Relaxed crystal structures

Ba3Dy2O6 (I4/mmm), relaxed in r2SCAN:
{"group": "I4/mmm", "cell": {"a": 4.375, "c": 21.436}, "sites": [["Ba", "2a", 0, 0, 0], ["Ba", "4e", 0, 0, 0.1824], ["Dy", "4e", 0, 0, 0.3985], ["O", "4e", 0, 0, 0.3], ["O", "8g", 0, 0.5, 0.0827]]}
